Relaxed surfaces of Mn3O4 (I41/amd)

Miller indices refer to the conventional cell with roughly a = 5.8 Å, c = 9.5 Å. A slab's termination, or an adsorbate's site, needn't be the most stable one. Unless it was free, the lattice is the bulk crystal's, which may come from another functional.

A (001) slab with OH added as an adsorbate (HMn24O33, net moment 1 μB), relaxed in r2SCAN+U with the first 15 atoms held:
58
Lattice="8.1374 0 0 0 8.2118 0 0 0 23.7583" pbc="T T F"
Mn 6.399 6.465 6.571
O 6.297 4.181 6.967
O 0.164 6.068 7.049
O 4.157 6.363 6.966
Mn 4.099 0.099 7.14
O 6.032 0.17 7.056
Mn 6.133 2.164 7.145
O 8.012 2.261 7.06
Mn 0.104 4.131 7.128
Mn 2.144 6.191 7.142
O 2.23 8.072 7.067
O 4.274 1.974 7.228
O 1.973 4.322 7.224
Mn 1.022 1.036 8.174
Mn 4.995 5.043 8.293
O 6.253 6.298 9.304
Mn 6.144 0.013 9.439
O 4.224 0.108 9.369
Mn 4.087 2.043 9.443
O 6.024 1.961 9.379
Mn 2.062 4.088 9.36
O 0.135 4.24 9.379
O 1.975 6.036 9.374
Mn 0.041 6.178 9.418
O 2.158 2.17 9.538
O 8.056 8.106 9.476
O 3.96 3.978 9.625
Mn 3.115 7.172 10.632
Mn 7.149 3.1 10.657
O 8.009 6.31 11.592
O 6.215 8.1 11.698
Mn 0.015 0.025 11.785
Mn 2.083 2.033 11.807
O 3.996 2.144 11.763
O 1.958 0.096 11.856
O 0.167 1.945 11.853
Mn 4.129 4.069 11.873
O 4.217 6.005 11.883
Mn 6.127 6.174 11.902
O 6.085 4.203 12.02
O 2.199 3.955 12.089
Mn 0.836 5.337 12.979
Mn 5.098 0.971 13.086
O 0.198 0.046 13.968
O 6.075 5.944 14.021
Mn 0.035 1.939 14.085
O 6.304 2.19 14.123
O 4.28 4.181 14.121
Mn 2.07 8.077 14.124
O 1.952 1.829 14.227
O 0.067 3.884 14.168
Mn 6.225 4.067 14.22
Mn 4.192 6.118 14.155
O 3.956 7.982 14.216
O 2.247 6.073 14.274
Mn 2.342 3.781 14.461
O 6.194 4.104 16.028
H 5.905 3.222 16.3

A (001) slab with OH added as an adsorbate (HMn24O33, net moment 1 μB), relaxed in r2SCAN+U with the first 15 atoms held:
58
Lattice="8.1374 0 0 0 8.2118 0 0 0 23.7583" pbc="T T F"
Mn 6.399 6.465 6.571
O 6.297 4.181 6.967
O 0.164 6.068 7.049
O 4.157 6.363 6.966
Mn 4.099 0.099 7.14
O 6.032 0.17 7.056
Mn 6.133 2.164 7.145
O 8.012 2.261 7.06
Mn 0.104 4.131 7.128
Mn 2.144 6.191 7.142
O 2.23 8.072 7.067
O 4.274 1.974 7.228
O 1.973 4.322 7.224
Mn 1.022 1.036 8.174
Mn 4.995 5.043 8.293
O 6.253 6.297 9.31
Mn 6.144 0.012 9.44
O 4.224 0.107 9.369
Mn 4.087 2.042 9.442
O 6.024 1.96 9.378
Mn 2.062 4.087 9.359
O 0.134 4.239 9.378
O 1.974 6.035 9.374
Mn 0.041 6.177 9.418
O 2.158 2.169 9.538
O 8.056 8.105 9.476
O 3.959 3.977 9.622
Mn 3.115 7.171 10.631
Mn 7.149 3.099 10.656
O 8.009 6.31 11.592
O 6.215 8.1 11.7
Mn 0.016 0.025 11.786
Mn 2.084 2.033 11.808
O 3.998 2.144 11.764
O 1.959 0.095 11.854
O 0.166 1.945 11.854
Mn 4.129 4.069 11.872
O 4.218 6.005 11.883
Mn 6.127 6.174 11.902
O 6.085 4.201 12.019
O 2.199 3.956 12.088
Mn 0.834 5.337 12.98
Mn 5.103 0.978 13.09
O 0.198 0.047 13.971
O 6.074 5.947 14.023
Mn 0.037 1.939 14.083
O 6.305 2.194 14.138
O 4.28 4.183 14.118
Mn 2.071 8.076 14.12
O 1.955 1.827 14.223
O 0.072 3.884 14.173
Mn 6.223 4.072 14.224
Mn 4.191 6.121 14.151
O 3.958 7.985 14.212
O 2.246 6.076 14.271
Mn 2.343 3.781 14.463
O 6.188 4.115 16.031
H 6.016 3.205 16.306

A (001) slab with O added as an adsorbate (Mn24O33), relaxed in r2SCAN+U with the first 15 atoms held:
57
Lattice="8.1374 0 0 0 8.2118 0 0 0 23.7583" pbc="T T F"
Mn 6.399 6.465 6.571
O 6.297 4.181 6.967
O 0.164 6.068 7.049
O 4.157 6.363 6.966
Mn 4.099 0.099 7.14
O 6.032 0.17 7.056
Mn 6.133 2.164 7.145
O 8.012 2.261 7.06
Mn 0.104 4.131 7.128
Mn 2.144 6.191 7.142
O 2.23 8.072 7.067
O 4.274 1.974 7.228
O 1.973 4.322 7.224
Mn 1.022 1.036 8.174
Mn 4.995 5.043 8.293
Mn 6.127 0.015 9.425
O 4.206 0.096 9.378
Mn 4.074 2.034 9.432
O 6.016 1.954 9.355
Mn 2.051 4.087 9.394
O 0.133 4.247 9.366
O 1.964 6.046 9.382
O 6.254 6.282 9.379
O 2.146 2.154 9.536
Mn 0.05 6.165 9.465
O 8.059 8.096 9.492
O 3.948 3.971 9.589
Mn 7.151 3.11 10.62
Mn 3.036 7.21 10.677
O 6.212 8.148 11.629
Mn 0.012 0.062 11.703
O 4.006 2.155 11.741
Mn 2.086 2.041 11.824
Mn 4.107 4.1 11.794
Mn 6.118 6.213 11.764
O 8.022 6.357 11.793
O 0.133 1.981 11.865
O 2.222 3.943 11.946
O 6.028 4.265 11.853
O 4.209 6.06 11.864
O 1.913 0.114 11.969
Mn 5.177 1.052 13.023
Mn 0.097 6.134 13.93
O 7.784 0.27 13.968
O 6.122 6.052 14.043
Mn 8.066 2.164 14.08
Mn 2.157 4.03 14.085
Mn 6.129 4.155 14.096
O 4.21 4.316 14.141
Mn 4.186 6.23 14.078
O 1.842 1.932 14.177
O 6.21 2.321 14.183
O 4.047 8.107 14.177
O 8.128 4.078 14.296
O 2.266 6.225 14.271
Mn 2.195 8.191 14.275
O 0.453 7.902 15.051

A (001) slab with O added as an adsorbate (Mn24O33, net moment 4 μB), relaxed in r2SCAN+U with the first 15 atoms held:
57
Lattice="8.1374 0 0 0 8.2118 0 0 0 23.7583" pbc="T T F"
Mn 6.399 6.465 6.571
O 6.297 4.181 6.967
O 0.164 6.068 7.049
O 4.157 6.363 6.966
Mn 4.099 0.099 7.14
O 6.032 0.17 7.056
Mn 6.133 2.164 7.145
O 8.012 2.261 7.06
Mn 0.104 4.131 7.128
Mn 2.144 6.191 7.142
O 2.23 8.072 7.067
O 4.274 1.974 7.228
O 1.973 4.322 7.224
Mn 1.022 1.036 8.174
Mn 4.995 5.043 8.293
Mn 2.057 4.087 9.335
O 6.257 6.306 9.312
Mn 6.143 0.012 9.439
O 4.22 0.102 9.381
O 6.018 1.945 9.363
Mn 4.078 2.037 9.448
O 0.143 4.244 9.35
O 1.979 6.039 9.372
Mn 0.049 6.18 9.429
O 8.06 8.111 9.492
O 2.144 2.169 9.556
O 3.933 3.976 9.604
Mn 7.198 3.053 10.605
Mn 3.109 7.166 10.651
O 8.046 6.289 11.608
O 6.014 4.246 11.659
Mn 0.031 0.014 11.809
Mn 2.088 2.046 11.841
O 4.002 2.148 11.76
Mn 4.14 4.079 11.842
Mn 6.139 6.136 11.833
O 6.24 8.089 11.751
O 1.968 0.105 11.878
O 0.169 1.951 11.906
O 4.22 6.015 11.924
O 2.216 3.952 12.234
Mn 5.128 1.028 13.094
Mn 0.712 5.373 13.152
O 0.232 0.038 14
O 6.194 5.764 14.024
Mn 0.045 1.95 14.117
Mn 4.259 6.097 14.121
Mn 2.117 8.077 14.128
O 6.302 2.286 14.159
O 4.39 4.169 14.228
O 4.02 7.97 14.188
O 1.964 1.823 14.262
O 0.026 3.882 14.338
O 2.301 6.075 14.286
Mn 2.427 3.771 14.441
Mn 6.246 4.049 14.719
O 6.217 4.108 16.246

A (001) slab with O added as an adsorbate (Mn24O33, net moment 2 μB), relaxed in r2SCAN+U with the first 15 atoms held:
57
Lattice="8.1374 0 0 0 8.2118 0 0 0 23.7583" pbc="T T F"
Mn 6.399 6.465 6.571
O 6.297 4.181 6.967
O 0.164 6.068 7.049
O 4.157 6.363 6.966
Mn 4.099 0.099 7.14
O 6.032 0.17 7.056
Mn 6.133 2.164 7.145
O 8.012 2.261 7.06
Mn 0.104 4.131 7.128
Mn 2.144 6.191 7.142
O 2.23 8.072 7.067
O 4.274 1.974 7.228
O 1.973 4.322 7.224
Mn 1.022 1.036 8.174
Mn 4.995 5.043 8.293
Mn 2.058 4.086 9.339
O 6.253 6.303 9.324
Mn 6.143 0.013 9.438
O 4.22 0.103 9.38
O 6.019 1.947 9.363
Mn 4.079 2.039 9.447
O 0.142 4.244 9.354
O 1.979 6.039 9.372
Mn 0.048 6.18 9.43
O 8.058 8.109 9.488
O 2.147 2.169 9.552
O 3.936 3.976 9.605
Mn 7.192 3.056 10.61
Mn 3.108 7.169 10.649
O 8.041 6.292 11.607
O 6.02 4.242 11.696
O 6.239 8.089 11.739
Mn 0.031 0.017 11.814
Mn 2.092 2.045 11.839
O 4.004 2.148 11.76
Mn 6.134 6.142 11.821
O 1.965 0.105 11.871
O 0.174 1.956 11.901
Mn 4.137 4.079 11.85
O 4.218 6.017 11.925
O 2.218 3.951 12.203
Mn 5.121 1.013 13.083
Mn 0.76 5.317 13.083
O 0.214 0.056 13.996
O 6.17 5.773 13.993
Mn 0.07 1.957 14.12
O 6.317 2.315 14.086
Mn 4.216 6.103 14.13
Mn 2.102 8.076 14.132
O 4.007 7.973 14.19
O 1.978 1.811 14.259
O 4.327 4.185 14.267
O 2.278 6.094 14.27
O 0.125 3.878 14.382
Mn 2.377 3.771 14.519
Mn 6.233 4.061 14.598
O 6.206 4.106 16.188

A (001) slab with O2H added as an adsorbate (HMn24O34, net moment 1 μB), relaxed in r2SCAN+U with the first 15 atoms held:
59
Lattice="8.1374 0 0 0 8.2118 0 0 0 23.7583" pbc="T T F"
Mn 6.399 6.465 6.571
O 6.297 4.181 6.967
O 0.164 6.068 7.049
O 4.157 6.363 6.966
Mn 4.099 0.099 7.14
O 6.032 0.17 7.056
Mn 6.133 2.164 7.145
O 8.012 2.261 7.06
Mn 0.104 4.131 7.128
Mn 2.144 6.191 7.142
O 2.23 8.072 7.067
O 4.274 1.974 7.228
O 1.973 4.322 7.224
Mn 1.022 1.036 8.174
Mn 4.995 5.043 8.293
O 6.254 6.296 9.313
Mn 6.145 0.011 9.439
O 4.224 0.107 9.37
Mn 4.085 2.041 9.441
O 6.024 1.958 9.377
Mn 2.06 4.087 9.361
O 0.134 4.24 9.377
O 1.974 6.036 9.374
Mn 0.042 6.177 9.424
O 2.155 2.168 9.539
O 8.058 8.104 9.479
O 3.956 3.977 9.618
Mn 3.108 7.178 10.632
Mn 7.154 3.091 10.65
O 8.022 6.305 11.606
O 6.227 8.097 11.699
Mn 0.024 0.023 11.798
Mn 2.083 2.041 11.817
O 3.996 2.15 11.761
O 1.963 0.103 11.87
O 0.166 1.948 11.869
Mn 4.124 4.077 11.861
O 4.221 6.017 11.879
Mn 6.135 6.171 11.894
O 6.079 4.204 11.99
O 2.195 3.96 12.077
Mn 0.837 5.311 12.998
Mn 5.102 0.967 13.064
O 0.204 0.051 13.986
O 6.079 5.939 14.024
Mn 0.034 1.943 14.102
O 6.297 2.168 14.136
O 4.283 4.202 14.097
Mn 4.193 6.133 14.136
Mn 2.075 8.084 14.134
O 1.953 1.837 14.241
O 0.055 3.888 14.229
Mn 6.204 4.059 14.212
O 3.966 7.998 14.225
O 2.251 6.081 14.277
Mn 2.37 3.776 14.527
O 6.143 4.038 16.084
H 5.484 2.3 16.323
O 5.136 3.179 16.554

A (001) slab with O2H added as an adsorbate (HMn24O34, net moment 1 μB), relaxed in r2SCAN+U with the first 15 atoms held:
59
Lattice="8.1374 0 0 0 8.2118 0 0 0 23.7583" pbc="T T F"
Mn 6.399 6.465 6.571
O 6.297 4.181 6.967
O 0.164 6.068 7.049
O 4.157 6.363 6.966
Mn 4.099 0.099 7.14
O 6.032 0.17 7.056
Mn 6.133 2.164 7.145
O 8.012 2.261 7.06
Mn 0.104 4.131 7.128
Mn 2.144 6.191 7.142
O 2.23 8.072 7.067
O 4.274 1.974 7.228
O 1.973 4.322 7.224
Mn 1.022 1.036 8.174
Mn 4.995 5.043 8.293
O 6.252 6.298 9.312
Mn 6.144 0.013 9.44
O 4.223 0.107 9.37
Mn 4.086 2.042 9.443
O 6.024 1.959 9.376
Mn 2.061 4.086 9.362
O 0.135 4.24 9.378
O 1.974 6.036 9.376
Mn 0.041 6.179 9.42
O 2.157 2.167 9.54
O 8.056 8.106 9.477
O 3.959 3.976 9.621
Mn 3.11 7.177 10.632
Mn 7.153 3.093 10.651
O 8.008 6.312 11.596
O 6.215 8.107 11.704
Mn 0.013 0.026 11.795
Mn 2.086 2.03 11.815
O 4.001 2.143 11.769
O 1.954 0.093 11.867
O 0.167 1.944 11.86
Mn 4.131 4.068 11.868
O 4.211 6.008 11.884
Mn 6.123 6.18 11.889
O 6.077 4.214 11.985
O 2.206 3.952 12.07
Mn 0.863 5.319 12.951
Mn 5.107 0.986 13.104
O 0.193 0.044 13.995
O 6.076 5.978 14.021
Mn 0.034 1.939 14.101
O 6.309 2.204 14.146
O 4.291 4.189 14.148
Mn 4.181 6.122 14.134
Mn 2.067 8.078 14.13
O 1.955 1.83 14.228
O 0.079 3.882 14.158
Mn 6.251 4.079 14.205
O 3.953 7.984 14.211
O 2.242 6.075 14.267
Mn 2.353 3.78 14.5
H 6.869 6.06 15.918
O 6.253 4.304 16.061
O 7.189 5.28 16.417

A (001) slab with OH added as an adsorbate (HMn24O33, net moment 1 μB), relaxed in r2SCAN+U with the first 15 atoms held:
58
Lattice="8.1374 0 0 0 8.2118 0 0 0 23.7583" pbc="T T F"
Mn 6.399 6.465 6.571
O 6.297 4.181 6.967
O 0.164 6.068 7.049
O 4.157 6.363 6.966
Mn 4.099 0.099 7.14
O 6.032 0.17 7.056
Mn 6.133 2.164 7.145
O 8.012 2.261 7.06
Mn 0.104 4.131 7.128
Mn 2.144 6.191 7.142
O 2.23 8.072 7.067
O 4.274 1.974 7.228
O 1.973 4.322 7.224
Mn 1.022 1.036 8.174
Mn 4.995 5.043 8.293
O 6.256 6.302 9.306
Mn 6.144 0.012 9.442
O 4.217 0.101 9.384
Mn 4.08 2.034 9.442
O 6.019 1.952 9.365
Mn 2.058 4.083 9.359
O 0.14 4.243 9.365
O 1.977 6.041 9.385
Mn 0.046 6.183 9.419
O 8.063 8.111 9.486
O 2.152 2.157 9.553
O 3.948 3.97 9.606
Mn 7.176 3.068 10.618
Mn 3.08 7.2 10.665
O 8.007 6.314 11.592
O 6.226 8.117 11.7
Mn 0.019 0.022 11.825
O 4.007 2.157 11.767
Mn 4.125 4.082 11.822
O 0.172 1.947 11.872
Mn 2.096 2.026 11.855
O 6.052 4.226 11.856
O 4.212 6.01 11.86
Mn 6.118 6.182 11.853
O 1.974 0.069 12.007
O 2.203 3.956 12.082
Mn 0.814 5.295 12.96
Mn 5.138 1.014 13.094
O 0.2 0.059 13.987
O 6.074 5.967 14.006
O 1.974 1.838 14.113
Mn 0.047 1.951 14.12
Mn 6.24 4.083 14.139
O 2.232 6.133 14.146
Mn 4.178 6.151 14.106
O 3.938 8.009 14.11
O 6.326 2.197 14.2
O 4.29 4.222 14.233
Mn 2.061 8.1 14.199
O 0.104 3.898 14.283
Mn 2.364 3.773 14.472
O 1.977 8.099 16.006
H 1.097 7.762 16.22

A (001) slab with O added as an adsorbate (Mn24O33, net moment 4 μB), relaxed in r2SCAN+U with the first 15 atoms held:
57
Lattice="8.1374 0 0 0 8.2118 0 0 0 23.7583" pbc="T T F"
Mn 6.399 6.465 6.571
O 6.297 4.181 6.967
O 0.164 6.068 7.049
O 4.157 6.363 6.966
Mn 4.099 0.099 7.14
O 6.032 0.17 7.056
Mn 6.133 2.164 7.145
O 8.012 2.261 7.06
Mn 0.104 4.131 7.128
Mn 2.144 6.191 7.142
O 2.23 8.072 7.067
O 4.274 1.974 7.228
O 1.973 4.322 7.224
Mn 1.022 1.036 8.174
Mn 4.995 5.043 8.293
Mn 2.059 4.088 9.336
O 6.249 6.295 9.33
Mn 6.142 0.011 9.441
O 4.228 0.107 9.367
Mn 4.083 2.044 9.446
O 6.023 1.954 9.375
O 0.135 4.235 9.367
O 1.972 6.031 9.364
Mn 0.041 6.171 9.432
O 2.154 2.185 9.526
O 8.049 8.102 9.482
O 3.948 3.986 9.625
Mn 7.183 3.068 10.642
Mn 3.126 7.154 10.62
O 8.036 6.282 11.614
O 1.949 0.134 11.679
O 6.25 8.098 11.747
Mn 0.064 0.012 11.769
Mn 2.091 2.017 11.842
O 4.012 2.16 11.762
O 0.167 1.937 11.915
Mn 4.115 4.084 11.851
O 6.045 4.216 11.875
O 4.215 6.016 11.917
Mn 6.139 6.17 11.875
O 2.216 3.949 12.238
Mn 5.1 1.002 13.087
Mn 0.793 5.446 13.158
O 6.105 5.936 14.03
O 0.402 8.165 13.999
Mn 0.09 1.882 14.107
Mn 6.263 4.035 14.147
Mn 4.196 6.14 14.133
O 2.013 1.746 14.227
O 6.355 2.134 14.182
O 3.876 8.023 14.161
O 0.122 3.845 14.299
O 4.318 4.214 14.276
O 2.268 6.18 14.335
Mn 2.385 3.711 14.444
Mn 2.108 8.09 14.71
O 2.036 8.121 16.237

A (001) slab with O added as an adsorbate (Mn24O33, net moment 2 μB), relaxed in r2SCAN+U with the first 15 atoms held:
57
Lattice="8.1374 0 0 0 8.2118 0 0 0 23.7583" pbc="T T F"
Mn 6.399 6.465 6.571
O 6.297 4.181 6.967
O 0.164 6.068 7.049
O 4.157 6.363 6.966
Mn 4.099 0.099 7.14
O 6.032 0.17 7.056
Mn 6.133 2.164 7.145
O 8.012 2.261 7.06
Mn 0.104 4.131 7.128
Mn 2.144 6.191 7.142
O 2.23 8.072 7.067
O 4.274 1.974 7.228
O 1.973 4.322 7.224
Mn 1.022 1.036 8.174
Mn 4.995 5.043 8.293
Mn 2.059 4.086 9.343
O 6.251 6.298 9.321
Mn 6.142 0.012 9.439
O 4.225 0.106 9.369
Mn 4.08 2.041 9.445
O 6.021 1.953 9.374
O 0.136 4.237 9.367
O 1.972 6.033 9.369
Mn 0.042 6.173 9.428
O 2.152 2.179 9.533
O 8.053 8.105 9.483
O 3.948 3.981 9.62
Mn 7.182 3.067 10.637
Mn 3.115 7.167 10.629
O 8.031 6.291 11.609
O 1.952 0.125 11.745
O 6.246 8.102 11.735
Mn 0.056 0.02 11.766
O 4.01 2.157 11.765
Mn 4.118 4.08 11.846
O 0.165 1.943 11.917
Mn 2.092 2.023 11.861
O 6.047 4.22 11.866
O 4.21 6.011 11.904
Mn 6.133 6.172 11.874
O 2.212 3.95 12.197
Mn 5.114 1.008 13.08
Mn 0.836 5.383 13.074
O 6.081 5.952 14.021
O 0.369 8.195 13.992
Mn 0.077 1.922 14.122
Mn 6.256 4.05 14.149
Mn 4.182 6.117 14.132
O 3.846 8.007 14.092
O 1.993 1.808 14.245
O 6.346 2.148 14.188
O 0.101 3.868 14.286
O 4.317 4.202 14.264
O 2.261 6.086 14.356
Mn 2.372 3.765 14.518
Mn 2.087 8.094 14.566
O 2.038 8.129 16.156

A (001) slab with O2H added as an adsorbate (HMn24O34, net moment 1 μB), relaxed in r2SCAN+U with the first 15 atoms held:
59
Lattice="8.1374 0 0 0 8.2118 0 0 0 23.7583" pbc="T T F"
Mn 6.399 6.465 6.571
O 6.297 4.181 6.967
O 0.164 6.068 7.049
O 4.157 6.363 6.966
Mn 4.099 0.099 7.14
O 6.032 0.17 7.056
Mn 6.133 2.164 7.145
O 8.012 2.261 7.06
Mn 0.104 4.131 7.128
Mn 2.144 6.191 7.142
O 2.23 8.072 7.067
O 4.274 1.974 7.228
O 1.973 4.322 7.224
Mn 1.022 1.036 8.174
Mn 4.995 5.043 8.293
O 6.257 6.302 9.305
Mn 6.146 0.012 9.44
O 4.218 0.102 9.383
Mn 4.079 2.035 9.442
O 6.018 1.952 9.366
Mn 2.058 4.084 9.356
O 0.14 4.243 9.364
O 1.978 6.04 9.381
Mn 0.047 6.183 9.419
O 8.064 8.11 9.487
O 2.15 2.161 9.553
O 3.946 3.972 9.608
Mn 7.181 3.065 10.619
Mn 3.083 7.196 10.66
O 8.012 6.31 11.591
O 6.231 8.111 11.695
Mn 0.022 0.02 11.828
O 4.002 2.156 11.765
Mn 4.12 4.081 11.826
Mn 6.121 6.174 11.849
O 0.17 1.944 11.88
Mn 2.092 2.027 11.862
O 6.049 4.219 11.85
O 4.213 6.009 11.861
O 1.979 0.073 11.993
O 2.197 3.955 12.111
Mn 0.788 5.31 12.995
Mn 5.143 1.011 13.073
O 0.218 0.048 13.994
O 6.087 5.952 14.003
O 1.976 1.832 14.145
Mn 0.049 1.934 14.136
Mn 6.244 4.062 14.145
O 2.251 6.124 14.148
Mn 4.196 6.134 14.114
O 3.965 8.009 14.132
O 6.322 2.172 14.211
O 4.299 4.205 14.229
Mn 2.081 8.084 14.186
O 0.104 3.882 14.291
Mn 2.357 3.787 14.454
O 2.022 8.093 16.058
H 3.813 8.04 16.587
O 3.088 7.4 16.66

A (001) slab with O2H added as an adsorbate (HMn24O34, net moment 1 μB), relaxed in r2SCAN+U with the first 15 atoms held:
59
Lattice="8.1374 0 0 0 8.2118 0 0 0 23.7583" pbc="T T F"
Mn 6.399 6.465 6.571
O 6.297 4.181 6.967
O 0.164 6.068 7.049
O 4.157 6.363 6.966
Mn 4.099 0.099 7.14
O 6.032 0.17 7.056
Mn 6.133 2.164 7.145
O 8.012 2.261 7.06
Mn 0.104 4.131 7.128
Mn 2.144 6.191 7.142
O 2.23 8.072 7.067
O 4.274 1.974 7.228
O 1.973 4.322 7.224
Mn 1.022 1.036 8.174
Mn 4.995 5.043 8.293
O 6.257 6.302 9.305
Mn 6.145 0.012 9.441
O 4.217 0.102 9.383
Mn 4.079 2.034 9.441
O 6.019 1.952 9.365
Mn 2.058 4.083 9.358
O 0.14 4.243 9.365
O 1.977 6.041 9.383
Mn 0.046 6.183 9.419
O 8.064 8.111 9.486
O 2.151 2.158 9.553
O 3.947 3.97 9.606
Mn 7.178 3.066 10.619
Mn 3.084 7.196 10.662
O 8.01 6.313 11.591
O 6.23 8.114 11.694
Mn 0.019 0.021 11.828
O 4.004 2.159 11.764
Mn 4.122 4.083 11.823
O 0.17 1.945 11.878
Mn 2.094 2.028 11.859
O 6.051 4.221 11.856
O 4.215 6.009 11.857
Mn 6.119 6.177 11.853
O 1.976 0.073 11.997
O 2.198 3.953 12.09
Mn 0.796 5.292 12.972
Mn 5.148 1.022 13.073
O 0.215 0.055 13.992
O 6.082 5.957 14.006
O 1.976 1.833 14.148
Mn 0.052 1.939 14.134
Mn 6.243 4.07 14.146
O 2.244 6.122 14.121
Mn 4.191 6.139 14.118
O 3.963 8.011 14.101
O 6.325 2.184 14.212
O 4.293 4.212 14.236
Mn 2.079 8.077 14.169
O 0.104 3.888 14.289
Mn 2.356 3.786 14.469
O 2.035 8.049 16.033
O 3.096 7.307 16.595
H 3.825 7.947 16.564
